Relaxed surfaces of C48Li19Ga8 (P3m1)

Miller indices refer to the conventional cell with roughly a = 4.3 Å, c = 47.4 Å. A slab's termination, or an adsorbate's site, needn't be the most stable one. Unless it was free, the lattice is the bulk crystal's, which may come from another functional.

A (0001) slab (48 C, 8 Ga and 19 Li atoms), relaxed in r2SCAN+rVV10 with the first 57 atoms held:
75
Lattice="4.3019 0 0 -2.1509 3.7255 0 0 0 59.3046" pbc="T T F"
Li 0 0 11.943
Ga 0 2.484 12.811
Ga 2.151 1.242 13.777
Li 0 0 14.609
Li 0 2.484 15.554
Li 2.151 1.242 16.567
Ga 0 0 17.431
Ga 0 2.484 18.325
Li 2.151 1.242 19.186
Li 0 0 20.199
Li 0 2.484 21.092
Ga 2.151 1.242 22.065
Ga 0 0 22.974
Li 0 2.484 23.623
Li 2.151 1.242 24.884
C 1.434 0 26.944
C 2.868 0 26.944
C -0.717 1.242 26.944
C 0.717 1.242 26.944
C -1.434 2.484 26.944
C 1.434 2.484 26.944
Li 0 0 28.762
C 1.435 0 30.569
C 2.867 0 30.569
C -0.718 1.243 30.569
C 0.718 1.243 30.569
C -1.433 2.483 30.569
C 1.433 2.483 30.569
Li 0 0 32.377
C 1.435 0 34.188
C 2.867 0 34.188
C -0.718 1.243 34.188
C 0.718 1.243 34.188
C -1.433 2.483 34.188
C 1.433 2.483 34.188
Li 0 0 35.996
C 1.435 0 37.803
C 2.867 0 37.803
C -0.718 1.243 37.803
C 0.718 1.243 37.803
C -1.433 2.483 37.803
C 1.433 2.483 37.803
Li 0 0 39.608
C 1.435 0 41.413
C 2.867 0 41.413
C -0.718 1.243 41.413
C 0.718 1.243 41.413
C -1.433 2.483 41.413
C 1.433 2.483 41.413
Li 0 0 43.22
C 1.435 0 45.028
C 2.867 0 45.028
C -0.718 1.243 45.028
C 0.718 1.243 45.028
C -1.433 2.483 45.028
C 1.433 2.483 45.028
Li 0 0 46.839
Li 0 2.484 7.232
Ga 2.151 1.242 8.42
Ga 0 0 8.88
Li 0 2.484 9.979
Li 2.151 1.242 11.126
C 1.435 0 48.644
C 2.867 0 48.644
C -0.718 1.243 48.644
C 0.718 1.243 48.644
C -1.433 2.482 48.644
C 1.433 2.482 48.644
Li 0 0 50.471
C 1.434 0 52.308
C 2.868 0 52.308
C -0.717 1.242 52.308
C 0.717 1.242 52.308
C -1.434 2.484 52.308
C 1.434 2.484 52.308

A (10-13) slab (144 C, 24 Ga and 57 Li atoms), relaxed in r2SCAN+rVV10 with the first 83 atoms held:
225
Lattice="4.3019 0 0 2.1509 48.8142 0 0 0 25.0376" pbc="T T F"
Li 2.151 0.197 10.516
Li 4.302 17.202 10.689
Li 2.151 22.489 10.657
C 1.433 28.055 10.689
C 2.869 28.055 10.689
C 2.867 39.176 10.754
C 5.737 39.176 10.754
Li 2.151 12.598 10.882
Li 4.302 7.859 11.043
C 3.586 24.247 11.07
C 5.018 24.247 11.07
C 3.584 35.372 11.137
C 5.02 35.372 11.137
Li 2.151 3.032 11.183
Li 4.302 40.938 11.169
C 3.585 46.514 11.205
C 5.019 46.514 11.205
C 1.434 20.435 11.449
C 2.868 20.435 11.449
Ga 2.151 15.401 11.541
Li 2.151 26.008 11.484
C 1.433 31.574 11.517
C 2.869 31.574 11.517
C 2.867 42.697 11.583
C 5.737 42.697 11.583
Ga 4.302 10.606 11.689
Ga 2.151 5.825 11.84
C 3.586 27.77 11.899
C 5.018 27.77 11.899
C 3.584 38.892 11.964
C 5.02 38.892 11.964
Li 4.302 44.459 11.997
Ga 4.302 1.323 12.057
Li 2.151 18.145 12.186
Li 4.302 13.3 12.322
C 1.433 23.963 12.28
C 2.869 23.963 12.28
Li 2.151 29.531 12.313
C 2.869 35.088 12.343
C 5.735 35.088 12.343
C 2.868 46.23 12.414
C 5.736 46.23 12.414
Li 2.151 8.495 12.468
Li 4.302 3.932 12.671
C 3.585 20.151 12.658
C 5.019 20.151 12.658
C 3.586 31.29 12.727
C 5.018 31.29 12.727
C 3.584 42.413 12.793
C 5.02 42.413 12.793
Ga 4.302 16.001 12.958
Ga 2.151 11.192 13.102
C 1.433 27.486 13.109
C 2.869 27.486 13.109
Li 2.151 33.047 13.14
C 2.869 38.608 13.171
C 5.735 38.608 13.171
Ga 2.151 1.371 13.344
Ga 4.302 6.481 13.27
C 3.584 23.679 13.487
C 5.02 23.679 13.487
C 3.586 34.804 13.553
C 5.018 34.804 13.553
C 3.585 45.946 13.622
C 5.019 45.946 13.622
Li 2.151 13.885 13.736
Li 4.302 9.196 13.909
C 1.434 19.866 13.867
C 2.868 19.866 13.867
C 1.433 31.005 13.937
C 2.869 31.005 13.937
Li 2.151 36.563 13.967
C 2.869 42.129 13.999
C 5.735 42.129 13.999
Li 2.151 4.41 14.059
Li 2.151 48.158 14.143
Li 2.151 16.349 14.315
Li 4.302 21.636 14.283
C 3.584 27.202 14.315
C 5.02 27.202 14.315
C 3.586 38.323 14.381
C 5.018 38.323 14.381
Li 4.302 11.745 14.508
Li 4.302 26.513 6.56
Li 4.302 30.847 6.558
Li 4.302 11.932 6.698
Li 4.302 23.427 6.884
Li 2.151 44.333 6.851
Li 4.302 34.5 7.02
C 3.646 28.801 7.115
C 4.958 28.801 7.115
Li 4.301 3.237 7.193
Li 2.151 8.555 7.159
Li 4.302 37.991 7.254
Li 2.15 41.48 7.327
C 1.472 25.116 7.463
C 2.83 25.115 7.463
Li 2.152 5.373 7.639
C 2.816 36.169 7.561
C 5.788 36.168 7.561
C 2.792 46.427 7.579
C 5.811 46.427 7.579
C 3.643 21.502 7.921
C 4.961 21.501 7.921
C 3.619 43.079 7.895
C 4.985 43.079 7.895
Li 2.151 14.246 8.025
C 3.642 32.446 7.953
C 4.962 32.445 7.953
Ga 2.151 11.482 8.108
Ga 4.302 16.439 8.055
Li 4.299 19.264 8.118
Ga 4.302 7.034 8.169
C 1.444 28.548 8.281
C 2.858 28.548 8.281
C 2.815 39.479 8.326
C 5.788 39.48 8.326
Ga 2.15 2.749 8.564
Li 4.302 9.571 8.704
C 3.581 24.851 8.654
C 5.023 24.851 8.654
C 3.584 35.93 8.746
C 5.02 35.93 8.746
C 3.595 46.568 8.739
C 5.008 46.568 8.739
C 1.442 21.052 9.036
C 2.86 21.052 9.036
C 1.443 32.182 9.127
C 2.859 32.182 9.127
C 2.874 43.044 9.117
C 5.73 43.044 9.117
Ga 2.151 16.812 9.193
Ga 4.302 12.029 9.454
C 3.588 28.31 9.476
C 5.016 28.31 9.476
C 3.587 39.386 9.534
C 5.017 39.387 9.534
Ga 2.151 7.225 9.6
Ga 4.301 2.191 9.736
C 1.433 24.55 9.857
C 2.869 24.55 9.857
C 2.865 35.657 9.947
C 5.739 35.657 9.947
Li 4.302 5.065 10.006
Li 4.302 14.636 10
C 2.867 46.599 9.966
C 5.737 46.599 9.966
C 3.589 20.716 10.237
C 5.015 20.716 10.237
Li 2.151 9.99 10.262
C 3.586 31.88 10.311
C 5.018 31.88 10.311
C 3.584 42.919 10.35
C 5.02 42.919 10.35
Li 2.151 7.041 14.67
C 1.432 23.47 14.703
C 2.869 23.47 14.703
Li 4.302 2.284 14.837
C 2.87 34.479 14.765
C 5.734 34.479 14.765
C 2.867 45.684 14.832
C 5.737 45.684 14.832
C 3.588 19.488 15.057
C 5.016 19.488 15.057
C 3.588 30.731 15.144
C 5.016 30.731 15.144
Ga 4.302 14.631 15.203
C 3.583 42.021 15.233
C 5.021 42.021 15.233
Ga 2.151 9.713 15.29
Li 2.151 40.161 15.285
Li 4.302 17.306 15.36
Ga 4.302 5.055 15.548
C 1.442 26.956 15.514
C 2.86 26.956 15.514
C 2.872 37.979 15.587
C 5.732 37.979 15.587
Ga 2.151 0.463 15.755
C 3.586 23.38 15.939
C 5.018 23.38 15.939
C 3.582 34.12 15.954
C 5.022 34.12 15.954
C 3.587 45.504 16.048
C 5.016 45.504 16.048
C 1.444 18.939 16.173
C 2.858 18.939 16.173
Li 4.302 7.622 16.294
Li 2.151 12.045 16.297
C 1.445 30.473 16.334
C 2.857 30.473 16.334
C 2.868 42.07 16.473
C 5.736 42.07 16.473
Ga 2.151 14.714 16.632
Ga 4.302 10.24 16.713
C 3.642 26.775 16.699
C 4.962 26.775 16.699
C 3.588 37.516 16.738
C 5.016 37.516 16.738
Ga 4.302 0.653 16.918
Li 2.151 3.012 16.909
Ga 2.151 5.716 16.88
C 3.643 18.238 17.132
C 4.961 18.239 17.132
C 1.493 23.498 17.126
C 2.809 23.498 17.126
C 2.831 33.803 17.129
C 5.773 33.803 17.129
C 2.818 45.478 17.258
C 5.785 45.478 17.258
C 3.647 30.214 17.496
C 4.957 30.214 17.496
Li 4.302 13.22 17.633
C 3.643 42.304 17.649
C 4.961 42.304 17.649
C 2.809 36.904 17.748
C 5.794 36.904 17.748
Li 4.302 46.988 17.769
Li 2.151 8.866 17.865
Li 4.302 16.396 17.929
Li 4.302 24.947 17.873
Li 4.302 32.391 18.014
Li 4.302 28.246 18.162
Li 4.302 35.218 18.205
Li 4.302 5.361 18.311
Li 2.151 43.728 18.536

A (11-21) slab (240 C, 40 Ga and 95 Li atoms), relaxed in r2SCAN+rVV10 with the first 134 atoms held:
375
Lattice="7.4511 0 0 3.7255 47.5661 0 0 0 24.6609" pbc="T T F"
Li 8.693 19.789 10.356
C 4.969 36.333 10.386
C 7.451 36.333 10.388
C 9.934 36.333 10.386
Li 3.726 23.662 10.531
C 4.969 39.945 10.55
C 9.934 39.945 10.55
C 7.451 39.945 10.552
Li 3.726 27.274 10.694
C 4.969 43.558 10.713
C 7.451 43.558 10.715
C 9.934 43.558 10.713
Li 3.726 30.889 10.858
C 4.967 47.183 10.878
C 7.451 47.183 10.878
C 9.935 47.183 10.878
Li 3.726 34.497 11.021
C 2.484 21.814 11.165
C 4.968 21.814 11.165
C 7.451 21.814 11.165
Li 3.726 38.106 11.185
C 2.483 25.435 11.329
C 4.969 25.435 11.33
C 7.451 25.435 11.327
Li 3.726 41.721 11.348
C 2.483 29.05 11.493
C 4.969 29.05 11.493
C 7.451 29.05 11.491
Li 3.726 45.333 11.512
Li 2.484 1.856 11.697
C 4.969 32.662 11.657
C 7.451 32.662 11.655
C 9.934 32.662 11.657
Ga 4.967 3.303 11.762
Ga 7.451 3.644 11.778
Li 2.484 4.765 11.829
C 4.969 36.268 11.82
C 7.451 36.268 11.818
C 9.934 36.268 11.82
Li 4.967 5.98 11.884
Li 7.451 6.763 11.919
C 3.725 21.782 11.881
C 6.209 21.782 11.881
C 8.693 21.782 11.881
Ga 2.484 7.631 11.958
Ga 4.967 8.596 12.002
Li 7.451 9.427 12.04
C 3.726 25.402 12.046
C 6.208 25.402 12.044
C 8.694 25.402 12.044
C 4.969 39.88 11.983
C 7.451 39.88 11.981
C 9.934 39.88 11.983
Li 2.484 10.371 12.082
Li 4.967 11.383 12.128
C 4.969 43.493 12.147
C 7.451 43.493 12.145
C 9.934 43.493 12.147
Ga 7.451 12.246 12.167
Ga 2.484 13.139 12.208
Li 4.967 13.999 12.247
C 3.726 29.018 12.21
C 6.208 29.018 12.208
C 8.694 29.018 12.208
Li 7.451 15.011 12.292
Li 2.484 15.903 12.333
C 4.967 47.119 12.31
C 7.451 47.119 12.31
C 9.935 47.119 12.31
Ga 4.967 16.875 12.377
Ga 7.451 17.783 12.418
Li 2.484 18.431 12.447
C 3.726 32.63 12.374
C 6.208 32.63 12.372
C 8.694 32.63 12.372
Li 4.967 19.691 12.504
C 3.726 36.236 12.537
C 6.208 36.236 12.535
C 8.694 36.236 12.535
Li 7.451 23.565 12.68
C 3.726 39.847 12.7
C 6.208 39.848 12.698
C 8.694 39.848 12.698
Li 7.451 27.177 12.843
C 3.725 43.461 12.864
C 6.208 43.461 12.862
C 8.694 43.461 12.862
Li 7.451 30.792 13.007
C 3.725 47.086 13.027
C 6.209 47.086 13.027
C 8.693 47.086 13.027
Li 7.451 34.4 13.17
C 3.725 21.717 13.313
C 6.209 21.717 13.314
C 8.693 21.717 13.314
Li 7.451 38.008 13.333
C 3.726 25.338 13.476
C 6.208 25.338 13.478
C 8.694 25.338 13.478
Li 7.451 41.623 13.497
C 3.726 28.953 13.64
C 6.208 28.953 13.642
C 8.694 28.953 13.642
Li 7.451 45.236 13.661
Li 6.209 1.758 13.846
C 3.726 32.565 13.803
C 6.208 32.565 13.805
C 8.694 32.565 13.805
Ga 1.242 3.206 13.911
Ga 3.726 3.547 13.927
Li 6.209 4.668 13.977
Li 1.242 5.883 14.032
C 2.484 21.684 14.03
C 4.968 21.684 14.03
C 7.451 21.684 14.03
C 3.726 36.171 13.967
C 6.208 36.171 13.969
C 8.694 36.171 13.969
Li 3.726 6.666 14.068
Ga 6.209 7.534 14.107
C 3.726 39.783 14.13
C 6.208 39.783 14.132
C 8.694 39.783 14.132
Ga 1.242 8.499 14.151
Li 3.726 9.329 14.188
Li 6.209 10.274 14.231
C 2.483 25.305 14.193
C 4.969 25.305 14.193
C 7.451 25.305 14.195
Li 1.242 11.286 14.277
Ga 3.726 12.149 14.316
C 3.725 43.396 14.294
C 6.208 43.396 14.296
C 8.694 43.396 14.296
Li 8.681 28.591 5.911
Li 8.677 31.203 6.186
Li 3.921 22.88 6.5
Li 8.538 22.924 6.504
Li 6.172 34.334 6.513
Li 8.965 34.268 6.459
Li 7.663 20.081 6.718
Li 3.522 42.338 6.825
Li 6.416 42.346 6.836
Li 7.516 1.24 6.958
Li 4.866 19.86 7.013
Ga 4.663 1.381 7.08
Li 5.068 6.386 7.099
Li 3.738 45.721 7.139
Li 6.194 45.722 7.115
Li 8.691 45.665 7.091
C 2.487 24.424 7.205
C 4.968 24.468 7.191
C 7.455 24.476 7.182
C 2.483 29.541 7.217
C 7.449 29.55 7.223
Li 2.608 4.699 7.346
Ga 5.227 3.762 7.367
Li 7.339 9.253 7.352
C 9.922 32.427 7.37
C 7.425 32.487 7.36
Li 4.998 12.016 7.461
Li 2.451 16.112 7.513
C 4.967 30.3 7.592
C 4.984 35.624 7.606
C 7.462 35.654 7.605
C 9.936 35.68 7.589
Ga 2.529 7.846 7.688
Ga 4.734 8.955 7.705
Li 6.809 14.897 7.671
C 1.76 21.095 7.729
C 3.244 21.086 7.745
C 6.233 21.279 7.653
C 4.956 31.684 7.673
Li 2.445 10.567 7.757
C 3.727 24.825 7.818
C 6.214 24.825 7.806
C 8.692 24.811 7.832
C 4.97 40.923 7.847
C 7.448 40.899 7.844
C 9.936 40.893 7.837
Ga 7.609 12.284 7.88
Ga 2.435 13.241 7.927
Ga 4.964 17.208 7.946
Li 2.515 18.991 7.91
C 3.682 29.594 7.949
C 4.97 44.161 7.902
C 7.448 44.201 7.916
C 9.934 44.203 7.913
C 8.689 29.325 7.952
C 6.255 29.607 7.964
C 4.963 47.43 7.993
C 7.461 47.44 8.04
C 9.912 47.469 8.027
Ga 7.421 17.639 8.08
C 3.67 32.342 8.093
C 6.24 32.355 8.106
C 8.68 32.6 8.1
C 3.734 35.939 8.243
C 6.218 35.934 8.284
C 8.699 35.966 8.274
C 3.725 40.553 8.476
C 6.211 40.559 8.495
C 8.691 40.554 8.474
Li 0.565 6.293 8.576
C 3.724 43.975 8.595
C 6.212 43.975 8.61
C 8.691 43.983 8.603
C 3.735 47.397 8.73
C 6.19 47.399 8.721
C 8.691 47.325 8.771
C 3.675 21.54 9.045
C 6.213 21.576 8.974
C 8.758 21.561 9.032
C 3.724 25.321 9.182
C 6.218 25.273 9.181
C 8.688 25.268 9.2
Li 4.168 14.833 9.34
C 3.716 29.233 9.339
C 6.226 29.249 9.351
C 8.684 29.17 9.366
Ga 3.754 3.391 9.548
C 3.712 32.63 9.496
C 6.217 32.606 9.515
C 8.677 32.653 9.523
Ga 1.26 3.736 9.571
Li 6.285 1.902 9.676
Li 6.134 4.759 9.651
Li 3.434 6.436 9.664
Ga 5.986 7.741 9.694
Li 6.156 10.463 9.66
C 4.944 21.685 9.723
C 7.483 21.704 9.719
C 3.728 36.277 9.656
C 6.218 36.269 9.683
C 8.687 36.276 9.679
Ga 1.163 8.623 9.773
C 2.489 21.762 9.796
C 3.727 40.075 9.842
C 8.687 40.085 9.842
C 2.477 25.405 9.895
C 4.976 25.407 9.888
C 7.451 25.373 9.894
C 6.214 40.086 9.855
Li 3.627 9.357 9.96
Ga 3.722 12.285 9.962
Ga 6.295 13.156 9.974
Li 1.281 14.338 9.968
C 3.727 43.655 10.008
C 6.213 43.659 10.02
C 8.688 43.658 10.013
Li 1.245 11.489 10.052
C 2.474 29.111 10.061
C 7.451 29.118 10.063
C 4.975 29.166 10.064
Li 6.275 16.384 10.168
Ga 8.756 17.146 10.2
Ga 3.807 17.509 10.174
C 4.971 32.653 10.225
C 7.446 32.681 10.227
C 9.92 32.694 10.222
C 6.207 47.244 10.162
C 8.691 47.21 10.191
C 3.727 47.259 10.17
C 4.962 28.896 14.347
Ga 6.221 12.99 14.392
C 2.488 28.915 14.35
C 7.451 28.904 14.351
C 8.695 46.934 14.445
C 3.726 46.966 14.447
Li 1.153 14.015 14.475
Ga 3.793 17.572 14.533
C 4.962 32.496 14.521
C 7.452 32.495 14.513
C 9.939 32.493 14.504
C 6.206 46.994 14.452
Li 3.675 14.83 14.576
Ga 8.766 17.012 14.567
Li 6.972 19.217 14.714
C 4.961 36.075 14.673
C 7.453 36.068 14.674
C 9.939 36.055 14.668
Li 6.238 16.22 14.774
C 9.941 39.647 14.842
C 4.962 39.653 14.83
C 7.45 39.661 14.841
C 4.962 43.384 14.986
C 7.443 43.419 15.022
C 9.948 43.425 15.011
C 4.966 46.887 15.138
C 7.44 46.84 15.165
C 9.948 46.807 15.154
C 2.491 21.572 15.379
C 4.954 21.378 15.451
C 7.477 21.415 15.459
C 2.494 25.218 15.638
C 7.458 25.238 15.643
C 4.971 25.275 15.645
C 4.961 28.738 15.783
C 2.486 28.827 15.793
C 7.45 28.784 15.793
C 7.447 32.295 15.946
C 9.94 32.291 15.934
Ga 7.321 3.465 15.965
C 6.228 20.849 16.027
C 4.965 32.307 15.96
C 9.938 35.736 16.072
C 4.964 35.817 16.094
C 7.452 35.775 16.091
Ga 4.949 4.109 16.19
Li 2.365 4.306 16.206
Ga 2.346 7.542 16.225
Ga 4.854 8.125 16.25
C 3.678 21.436 16.153
C 8.757 21.463 16.156
C 4.965 39.214 16.207
C 7.451 39.204 16.216
C 9.937 39.197 16.221
Li 2.518 19.551 16.431
C 8.704 25.12 16.36
C 3.735 25.215 16.367
C 6.218 25.278 16.371
C 4.964 43.359 16.404
C 7.409 43.635 16.443
C 9.978 43.642 16.425
Li 7.113 6.206 16.537
Ga 7.518 12.287 16.538
Ga 2.508 12.954 16.492
C 6.207 28.593 16.499
C 3.725 28.707 16.513
C 8.691 28.817 16.523
C 7.408 46.407 16.535
C 9.977 46.398 16.528
C 4.966 46.671 16.54
Li 7.338 9.04 16.589
Li 2.418 10.254 16.598
Li 5.104 11.066 16.716
Ga 5.046 18.017 16.71
C 3.72 32.183 16.668
C 6.213 32.189 16.669
C 8.695 32.156 16.659
C 6.287 19.625 16.793
C 8.695 35.507 16.771
C 3.724 35.604 16.791
C 6.211 35.701 16.817
Li 5.045 13.765 16.918
Ga 7.593 17.849 16.887
C 3.731 38.883 16.869
C 6.208 38.865 16.86
C 8.69 38.86 16.859
C 8.693 44.311 16.862
C 8.691 45.699 16.896
Li 7.882 15.061 17.007
Li 2.761 16.722 16.981
C 3.72 43.492 17.152
C 6.212 43.487 17.158
C 3.722 46.428 17.264
C 6.209 46.433 17.268
Li 4.71 27.022 17.424
Li 7.619 27.106 17.354
Li 2.827 23.724 17.537
Li 7.38 24.023 17.544
Li 7.266 30.503 17.549
C 3.222 21.34 17.557
C 1.755 21.369 17.554
Li 2.788 30.435 17.596
Li 7.198 33.957 17.716
Li 4.04 6.124 17.777
Li 2.771 33.96 17.754
Li 4.721 37.311 17.889
Li 7.614 37.359 17.854
Li 4.949 42.222 18.244
Li 4.965 44.874 18.25
Li 7.827 20.14 18.317
Li 4.768 20.297 18.259
Li 4.955 47.402 18.551

A (01-12) slab (144 C, 24 Ga and 57 Li atoms), relaxed in r2SCAN+rVV10 with the first 84 atoms held:
225
Lattice="4.3019 0 0 0 48.0981 0 0 0 24.9982" pbc="T T F"
Li 0 39.127 10.539
Li 0 6.684 10.599
C 1.434 22.663 10.607
C 2.868 22.663 10.607
C 0.718 30.011 10.711
C 3.584 30.011 10.711
C 1.435 37.342 10.819
C 2.867 37.342 10.819
Ga 2.151 13.073 10.854
C 0.718 44.68 10.927
C 3.584 44.68 10.927
Ga 0 4.036 11.014
Li 0 19.382 11.121
Li 0 35.559 11.099
Li 2.151 10.284 11.291
C 0.718 26.436 11.271
C 3.584 26.436 11.271
C 1.435 33.776 11.378
C 2.867 33.776 11.378
Li 0 16.881 11.514
C 0.718 41.106 11.487
C 3.584 41.106 11.487
C 1.434 0.359 11.59
C 2.868 0.359 11.59
Li 2.151 7.65 11.704
Li 0 31.99 11.658
C 0.717 22.855 11.833
C 3.585 22.855 11.833
Ga 0 14.148 11.942
C 1.435 30.204 11.939
C 2.867 30.204 11.939
C 0.718 37.534 12.047
C 3.584 37.534 12.047
Ga 2.151 4.566 12.188
Li 2.151 20.82 12.153
Li 0 28.415 12.219
C 1.433 44.872 12.151
C 2.869 44.872 12.151
Li 0 11.411 12.371
C 1.435 26.628 12.499
C 2.867 26.628 12.499
Ga 2.151 18.035 12.59
C 0.718 33.968 12.606
C 3.584 33.968 12.606
C 1.433 41.298 12.712
C 2.869 41.298 12.712
C 0.717 0.551 12.817
C 3.585 0.551 12.817
Ga 0 8.701 12.796
Li 0 24.843 12.779
Li 2.151 15.191 13.036
C 1.434 23.048 13.061
C 2.868 23.048 13.061
Li 2.151 46.852 13.099
Li 0 5.867 13.241
C 0.718 30.396 13.167
C 3.584 30.396 13.167
C 1.433 37.726 13.272
C 2.869 37.726 13.272
Li 2.151 12.604 13.441
C 0.716 45.064 13.379
C 3.586 45.064 13.379
Li 0 2.989 13.692
Ga 0 19.125 13.676
C 0.718 26.821 13.727
C 3.584 26.821 13.727
Li 2.151 43.279 13.659
C 1.433 34.16 13.831
C 2.869 34.16 13.831
Ga 2.151 9.848 13.874
C 0.716 41.491 13.94
C 3.586 41.491 13.94
C 1.434 0.744 14.044
C 2.868 0.744 14.044
Li 0 16.384 14.106
Li 2.151 39.704 14.22
Li 2.151 7.261 14.279
C 0.717 23.24 14.288
C 3.585 23.24 14.288
C 1.433 30.588 14.391
C 2.869 30.588 14.391
Ga 0 13.65 14.534
C 0.716 37.919 14.5
C 3.586 37.919 14.5
Li 0 45.19 6.127
Li 2.151 27.209 6.389
Li 2.151 34.376 6.827
Li 0 42.532 6.843
Li 2.151 31.43 6.905
Li 2.151 20.223 7.201
Li 2.151 23.547 7.175
C 1.494 29.127 7.169
C 2.808 29.127 7.169
C 1.47 44.281 7.257
C 2.832 44.281 7.257
C 0.658 36.064 7.401
C 3.644 36.064 7.401
Ga 2.151 2.628 7.547
Li 0 9.656 7.45
Ga 0 12.527 7.459
Li 2.151 16.502 7.59
C 1.489 25.541 7.725
C 2.813 25.541 7.725
Li 0 6.809 7.839
C 0.679 32.858 7.784
C 3.623 32.858 7.784
C 1.495 41.079 7.84
C 2.807 41.079 7.84
C 0.696 1.264 8.083
C 3.606 1.264 8.083
Ga 2.151 13.587 8.227
C 1.457 21.71 8.336
C 2.845 21.71 8.336
C 0.708 29.468 8.313
C 3.594 29.468 8.313
Ga 0 4.095 8.399
Li 0 20.325 8.403
C 1.437 36.64 8.433
C 2.864 36.64 8.433
C 0.724 44.42 8.48
C 3.578 44.42 8.48
Li 2.151 10.942 8.584
Ga 0 17.656 8.792
C 0.708 25.882 8.876
C 3.593 25.882 8.876
Ga 2.151 8.239 8.971
Li 0 14.878 8.974
C 1.432 33.184 8.956
C 2.87 33.184 8.956
C 0.717 40.943 9.02
C 3.585 40.943 9.02
C 1.422 0.612 9.141
C 2.88 0.612 9.141
C 0.723 22.309 9.418
C 3.579 22.309 9.418
Li 2.151 5.26 9.452
C 1.437 29.754 9.498
C 2.865 29.754 9.498
C 0.721 37.061 9.597
C 3.581 37.061 9.597
C 1.435 44.542 9.706
C 2.867 44.542 9.706
Li 0 12.044 9.927
Ga 2.151 18.265 9.957
C 1.436 26.18 10.058
C 2.866 26.18 10.058
Ga 0 9.219 10.154
C 0.719 33.515 10.152
C 3.583 33.515 10.152
C 0.713 0.346 10.349
C 3.589 0.346 10.349
C 1.432 40.975 10.259
C 2.87 40.975 10.259
Li 2.151 15.665 10.402
Li 2.151 2.448 10.528
C 1.432 45.169 14.631
C 2.87 45.169 14.631
Ga 2.151 4.733 14.716
Li 0 10.94 14.854
C 1.435 26.99 14.956
C 2.866 26.99 14.956
C 0.714 34.358 15.038
C 3.588 34.358 15.038
Li 2.151 17.947 15.073
C 1.436 41.632 15.178
C 2.866 41.632 15.178
C 0.719 0.755 15.286
C 3.583 0.755 15.286
Li 0 8.327 15.425
C 1.432 23.351 15.52
C 2.87 23.351 15.52
C 0.708 30.809 15.594
C 3.594 30.809 15.594
Ga 2.151 14.817 15.745
C 1.435 38.059 15.731
C 2.867 38.059 15.731
Ga 0 5.534 15.808
C 0.724 45.161 15.874
C 3.578 45.161 15.874
Li 2.151 12.055 16.198
C 0.709 27.146 16.166
C 3.592 27.146 16.166
Ga 0 19.206 16.289
C 1.433 34.548 16.256
C 2.869 34.548 16.256
C 0.715 41.697 16.417
C 3.587 41.697 16.417
C 1.43 0.636 16.506
C 2.872 0.636 16.506
Ga 2.151 9.361 16.71
Li 0 16.53 16.699
C 0.73 23.431 16.749
C 3.572 23.431 16.749
C 1.491 30.997 16.781
C 2.811 30.997 16.781
C 0.665 38.095 16.944
C 3.637 38.095 16.944
Li 2.151 6.174 17.003
Li 2.151 21.468 17.025
C 1.469 45.081 17.09
C 2.833 45.081 17.09
Li 0 13.506 17.212
Ga 0 10.61 17.381
C 1.489 27.299 17.356
C 2.813 27.299 17.356
Ga 2.151 18.489 17.54
C 0.665 34.706 17.454
C 3.637 34.706 17.454
C 1.482 41.691 17.624
C 2.819 41.691 17.624
C 0.686 0.359 17.709
C 3.616 0.359 17.709
Li 2.151 32.988 17.849
Li 0 7.928 17.939
Li 2.151 36.514 17.884
C 1.448 23.57 17.992
C 2.854 23.57 17.992
Li 2.151 29.302 18.026
Li 0 43.495 17.977
Li 0 46.39 17.988
Li 0 40.047 18.101
Li 2.151 15.917 18.343
Li 2.151 25.527 18.501
Li 2.151 0.248 19.124
Li 0 23.433 19.379
